Relaxed structures from a DFT study of interstitial Zr in ZrO2 (P21/c)

They can include metastable forms, forms that only their symmetry keeps from distorting, and reference structures, such as a clean host or a free molecule. Many lattices were held, and may come from another functional. Learned potentials proposed many of the starting structures, and made any amorphous part.

A supercell with the defect (96 O and 49 Zr atoms, charge +1, net moment 1 μB), relaxed in HSE06:
145
Lattice="-4.2917 -10.4497 -5.2508 4.2917 -10.4497 5.2508 -11.1685 5.2249 5.2802" pbc="T T T"
Zr -3.388 -10.23 -3.724
O -4.974 -9.121 -2.745
O -4.396 -6.609 -2.56
O -4.488 -11.806 -2.506
O -2.612 -14.769 -1.834
O -7.798 -9.664 -1.813
O -2.673 -9.576 -1.81
O -2.615 -4.342 -1.836
Zr -5.907 -5.412 -1.613
Zr -6.041 -10.693 -1.523
Zr -3.827 -13.295 -1.096
Zr -8.985 -8.223 -1.074
Zr -3.826 -8.052 -1.095
O -7.166 -7.117 -0.886
O -2.104 -17.394 -0.783
O -7.248 -12.196 -0.794
O -2.133 -12.165 -0.756
O -2.086 -6.958 -0.793
O -12.421 -6.937 -0.738
Zr -8.372 -5.408 -0.36
O -0.219 -19.624 -0.124
O -5.379 -14.415 -0.116
O -0.22 -14.409 -0.121
O -10.562 -9.263 -0.088
O -5.381 -9.196 -0.106
O -0.247 -9.19 -0.052
O -10.396 -4.072 -0.069
O -0.222 -3.961 -0.124
O -5.318 -3.918 -0.123
O -4.929 -11.732 0.129
O -4.883 -6.503 0.115
O -10.074 -6.62 0.244
O -3.038 -13.972 0.768
O -8.2 -8.779 0.81
O -3.049 -8.738 0.8
O -13.336 -3.525 0.812
O -8.159 -3.548 0.778
O -3.019 -3.51 0.8
Zr -1.333 -18.068 1.105
Zr -6.503 -12.839 1.111
Zr -1.344 -12.84 1.125
Zr -6.477 -7.641 1.086
Zr -1.361 -7.62 1.133
Zr -11.663 -2.371 1.146
Zr -6.486 -2.387 1.106
Zr -1.322 -2.398 1.103
Zr -11.683 -7.635 1.162
Zr 0.935 -15.453 1.495
Zr -4.238 -15.421 1.517
Zr -4.248 -10.227 1.528
Zr -4.246 -4.994 1.514
Zr 0.905 -5.008 1.546
Zr -4.231 0.202 1.525
Zr -9.426 -10.26 1.553
Zr 0.902 -10.23 1.557
O -7.756 -6.08 1.719
O -2.494 -16.529 1.82
O -2.542 -6.118 1.843
O -2.518 -0.901 1.818
O -7.717 -11.368 1.856
O -2.547 -11.357 1.856
O -12.849 -6.114 1.891
Zr -9.605 -4.999 1.856
O -7.714 -0.918 1.871
O -5.791 -14.284 2.514
O -0.595 -14.316 2.48
O -10.97 -9.109 2.537
O -5.827 -9.095 2.507
O -0.659 -9.097 2.539
O -5.823 -3.884 2.512
O -0.661 -3.89 2.513
O -5.805 1.398 2.514
O -5.382 -11.73 2.742
O -5.404 -6.561 2.73
O -11.111 -3.776 2.654
O -10.518 -11.799 2.772
O -0.212 -11.782 2.775
O -0.216 -6.563 2.79
O -10.495 -1.303 2.797
O -5.373 -1.339 2.76
O -10.598 -6.575 2.877
O -5.154 -16.841 3.032
O -8.626 -14.766 3.421
O -3.355 -14.571 3.353
O -8.657 -9.563 3.444
O -3.485 -9.53 3.406
O -3.496 -4.34 3.42
O -8.623 0.921 3.42
O 1.672 -9.566 3.452
O -8.65 -4.285 3.541
Zr -6.957 -10.653 3.738
Zr -1.764 -10.649 3.736
Zr -6.917 -5.421 3.734
Zr -1.788 -5.444 3.74
Zr -6.956 -0.262 3.75
Zr -6.982 -15.901 3.766
Zr -12.081 -10.672 3.761
Zr -12.158 -5.436 3.842
Zr -12.088 -0.214 3.769
Zr -4.689 -13.135 4.149
Zr -4.704 -8.063 4.133
Zr -9.835 -13.276 4.177
Zr 0.511 -13.264 4.157
Zr -9.84 -8.064 4.198
Zr 0.482 -8.058 4.173
Zr -4.677 -2.836 4.161
Zr -9.84 2.388 4.173
Zr -9.886 -2.782 4.259
O -8.113 -6.931 4.44
O -8.107 -12.183 4.48
O 2.221 -12.172 4.452
O -2.984 -12.08 4.516
O -2.983 -6.95 4.455
O -8.151 -1.696 4.523
O -6.252 -9.178 5.139
O -1.094 -9.18 5.144
O -6.25 -3.978 5.145
O -10.926 -11.72 5.379
O -5.799 -11.722 5.399
O -0.621 -11.712 5.386
O -5.775 -6.492 5.376
O -0.66 -6.503 5.445
O -10.955 -1.271 5.438
O -5.788 -1.318 5.395
O -10.925 3.959 5.397
O -10.96 -6.501 5.453
O -3.917 -8.753 6.021
O -3.905 -3.537 6.045
O -9.046 -8.722 6.062
O 1.234 -8.723 6.074
O -9.09 -3.48 6.125
O -9.078 1.702 6.066
Zr -2.24 -7.661 6.314
Zr -7.343 -7.601 6.365
Zr -7.361 -2.399 6.394
Zr -5.121 -10.228 6.81
Zr -5.1 -5.008 6.785
O -8.517 -11.329 7.094
O -8.535 -6.111 7.106
O -3.322 -6.138 7.126
O -8.551 -0.896 7.129
O -6.675 -9.086 7.774
O -6.655 -3.889 7.774
O -6.193 -6.56 8.012
Zr -7.771 -5.444 9.004
